Relaxed point defects in GaAs (F-43m)

Each is one defect in a periodic cell, named by the atoms that it adds and removes. Nearby atoms may have rearranged, and its site needn't be the most stable one. Unless it was free, the lattice is the bulk crystal's, which may come from another functional.

As in place of one Ga atom (As65Ga63, charge +2), relaxed in r2SCAN+rVV10:
128
Lattice="-11.2918 0 11.2918 0 11.2918 11.2918 -11.2918 11.2918 0" pbc="T T T"
Ga -5.648 5.649 0.014
Ga -2.851 2.853 0.052
Ga -8.443 8.443 0.063
Ga -2.844 0.055 2.846
Ga -5.654 2.831 2.834
Ga -8.453 5.629 2.838
Ga -2.833 5.653 2.835
Ga -5.633 8.452 2.838
Ga -0.053 2.852 2.852
Ga -11.228 8.442 2.851
Ga -8.436 11.231 2.857
As -4.234 4.232 4.237
As -7.053 7.051 4.239
As -9.875 9.877 4.265
As -12.7 12.704 4.26
Ga -5.646 0.011 5.647
Ga -8.457 2.831 5.637
Ga -11.276 5.649 5.644
Ga -5.644 5.638 5.648
Ga -0.014 5.648 5.649
Ga -2.836 8.453 5.634
Ga -5.646 11.276 5.646
Ga -2.832 2.83 5.658
Ga -14.112 8.476 5.652
Ga -8.453 8.452 5.661
Ga -11.289 11.292 5.673
Ga -8.472 14.117 5.657
As -7.056 4.232 7.058
As -9.88 7.06 7.064
As -4.236 7.052 7.056
As -12.704 9.879 7.064
As -7.06 9.881 7.063
As -15.522 12.701 7.063
As -9.875 12.707 7.065
As -12.7 15.521 7.062
Ga -8.447 0.055 8.448
Ga -11.239 2.854 8.439
Ga -0.061 8.444 8.444
Ga -2.856 11.233 8.436
Ga -5.636 2.83 8.461
Ga -2.835 5.629 8.458
Ga -14.115 5.659 8.469
Ga -8.457 5.653 8.46
Ga -16.933 8.476 8.472
Ga -11.288 8.473 8.473
Ga -5.657 8.453 8.457
Ga -14.111 11.295 8.474
Ga -8.472 11.288 8.473
Ga -11.294 14.11 8.474
Ga -5.657 14.117 8.471
Ga -8.474 16.933 8.474
As -9.882 4.258 9.883
As -12.707 7.065 9.878
As -7.061 7.06 9.882
As -15.521 9.879 9.88
As -9.881 9.882 9.882
As -4.261 9.879 9.877
As -18.327 12.703 9.885
As -12.702 12.702 9.883
As -7.062 12.708 9.876
As -15.523 15.521 9.884
As -9.877 15.521 9.879
As -12.705 18.322 9.879
Ga -8.442 2.852 11.242
Ga -2.847 8.444 11.233
As -11.294 0.014 11.292
Ga -5.644 5.648 11.28
Ga -11.292 5.674 11.292
Ga -14.112 8.473 11.296
Ga -8.472 8.473 11.289
Ga -16.913 11.292 11.295
Ga -11.292 11.292 11.292
Ga -5.671 11.293 11.29
Ga -14.11 14.11 11.29
Ga -8.472 14.111 11.295
Ga -11.291 16.913 11.293
As -12.702 4.259 12.703
As -15.521 7.06 12.703
As -9.877 7.065 12.707
As -18.321 9.878 12.709
As -12.702 9.883 12.703
As -7.062 9.879 12.705
As -21.143 12.723 12.734
As -15.521 12.707 12.709
As -9.881 12.703 12.702
As -4.256 12.704 12.701
As -18.35 15.528 12.714
As -12.705 15.521 12.707
As -7.059 15.521 12.702
As -9.876 18.32 12.708
As -15.518 18.359 12.71
As -12.715 21.151 12.72
Ga -8.47 5.658 14.115
Ga -11.295 8.473 14.112
Ga -5.65 8.476 14.113
Ga -14.111 11.288 14.111
Ga -8.472 11.295 14.111
Ga -16.927 14.116 14.113
Ga -11.288 14.111 14.111
Ga -14.11 16.933 14.11
As -12.702 7.06 15.522
As -15.522 9.882 15.523
As -9.879 9.88 15.521
As -18.351 12.718 15.526
As -12.708 12.708 15.521
As -7.06 12.702 15.523
As -21.162 15.528 15.527
As -15.527 15.536 15.527
As -9.882 15.521 15.524
As -18.347 18.356 15.529
As -12.71 18.358 15.519
As -15.519 21.171 15.521
Ga -8.472 8.476 16.933
Ga -11.294 11.292 16.912
Ga -14.113 14.117 16.926
Ga -16.938 16.944 16.938
As -12.707 9.879 18.322
As -15.526 12.719 18.35
As -9.883 12.704 18.326
As -18.349 15.536 18.349
As -12.715 15.53 18.348
As -15.53 18.356 18.347
As -21.166 18.359 18.358
As -18.355 21.171 18.356
As -12.733 12.727 21.141
As -15.527 15.53 21.162
As -18.358 18.359 21.166
As -21.158 21.152 21.16

Ga in place of one As atom (As63Ga65, charge -2), relaxed in r2SCAN+rVV10:
128
Lattice="-11.2918 0 11.2918 0 11.2918 11.2918 -11.2918 11.2918 0" pbc="T T T"
Ga -11.303 8.494 2.833
Ga -14.093 11.281 2.833
As -4.236 4.237 4.236
As -7.06 7.064 4.232
As -9.862 9.879 4.236
As -12.72 12.722 4.25
Ga -5.651 5.648 5.642
Ga -8.49 8.473 5.641
Ga -11.301 11.281 5.621
Ga -11.296 5.643 5.655
Ga -14.12 14.103 5.65
As -9.882 12.7 7.038
As -7.057 4.237 7.057
As -9.877 7.058 7.057
As -4.235 7.066 7.057
As -12.704 9.874 7.059
As -7.061 9.884 7.051
As -15.526 12.701 7.057
As -12.705 15.529 7.058
Ga -11.292 2.821 8.51
Ga -14.11 5.634 8.475
Ga -8.486 5.646 8.468
Ga -11.297 8.457 8.468
Ga -5.652 8.48 8.473
Ga -19.753 11.282 8.493
Ga -14.117 11.283 8.466
Ga -8.477 11.295 8.46
Ga -16.932 14.104 8.463
Ga -11.287 14.107 8.458
Ga -14.112 16.941 8.472
As -9.845 4.235 9.879
As -12.696 7.044 9.888
As -7.056 7.057 9.879
As -15.524 9.874 9.88
As -9.882 9.875 9.88
As -4.23 9.884 9.882
As -18.332 12.722 9.864
As -12.705 12.704 9.878
As -7.058 12.7 9.88
As -15.525 15.529 9.879
As -9.884 15.527 9.878
As -12.702 18.355 9.882
Ga -14.076 2.821 11.293
Ga -16.93 5.644 11.289
Ga -11.29 5.604 11.293
Ga -19.751 8.494 11.283
Ga -14.115 8.457 11.287
Ga -8.474 8.457 11.297
Ga -16.961 11.281 11.283
Ga -11.294 11.288 11.29
Ga -5.638 11.295 11.299
Ga -19.797 14.05 11.334
Ga -14.126 14.107 11.297
Ga -8.468 14.117 11.29
Ga -16.935 16.939 11.306
Ga -11.285 16.948 11.299
Ga -14.114 19.763 11.31
Ga -22.517 11.338 11.362
As -12.706 4.236 12.739
As -9.881 7.038 12.703
As -15.527 7.058 12.707
As -18.346 9.878 12.722
As -12.704 9.875 12.703
As -7.057 9.875 12.705
Ga -21.174 12.73 12.699
As -15.545 12.701 12.703
As -9.881 12.703 12.704
As -4.216 12.7 12.705
As -18.344 15.532 12.671
As -12.706 15.527 12.701
As -7.055 15.526 12.707
As -15.526 18.349 12.702
As -9.881 18.371 12.705
As -12.711 21.167 12.685
Ga -19.831 11.345 14.043
Ga -14.117 5.647 14.099
Ga -16.942 8.473 14.095
Ga -11.287 8.457 14.11
Ga -14.123 11.295 14.108
Ga -8.467 11.288 14.117
Ga -22.541 14.05 14.074
Ga -16.975 14.115 14.116
Ga -11.294 14.117 14.117
Ga -5.636 14.106 14.11
Ga -19.761 16.9 14.114
Ga -14.122 16.936 14.12
Ga -8.476 16.948 14.109
Ga -16.938 19.75 14.121
As -12.705 7.057 15.528
As -15.533 9.885 15.524
As -9.879 9.875 15.528
As -18.356 12.672 15.519
As -12.703 12.701 15.528
As -7.055 12.703 15.529
As -21.204 15.53 15.529
As -15.531 15.515 15.522
As -9.878 15.526 15.53
As -18.355 18.338 15.522
As -12.704 18.341 15.528
As -15.528 21.165 15.529
Ga -14.111 8.48 16.933
Ga -16.944 11.316 16.932
Ga -11.285 11.295 16.947
Ga -19.76 14.114 16.9
Ga -14.118 14.116 16.944
Ga -8.475 14.106 16.949
Ga -22.568 16.938 16.939
Ga -16.941 16.927 16.936
Ga -19.755 19.75 16.939
Ga -14.118 19.75 16.942
Ga -16.935 22.575 16.942
As -15.527 12.698 18.35
As -18.355 15.515 18.345
As -21.175 18.349 18.35
As -18.348 21.166 18.35
As -12.702 9.884 18.355
As -9.88 12.701 18.369
As -12.696 15.514 18.357
As -15.525 18.333 18.351
Ga -14.111 11.315 19.766
Ga -16.934 14.116 19.757
Ga -19.757 16.936 19.754
Ga -22.565 19.764 19.763
Ga -16.935 19.75 19.759
As -12.697 12.669 21.181
As -15.521 15.514 21.18
As -18.349 18.342 21.173
As -21.192 21.168 21.168
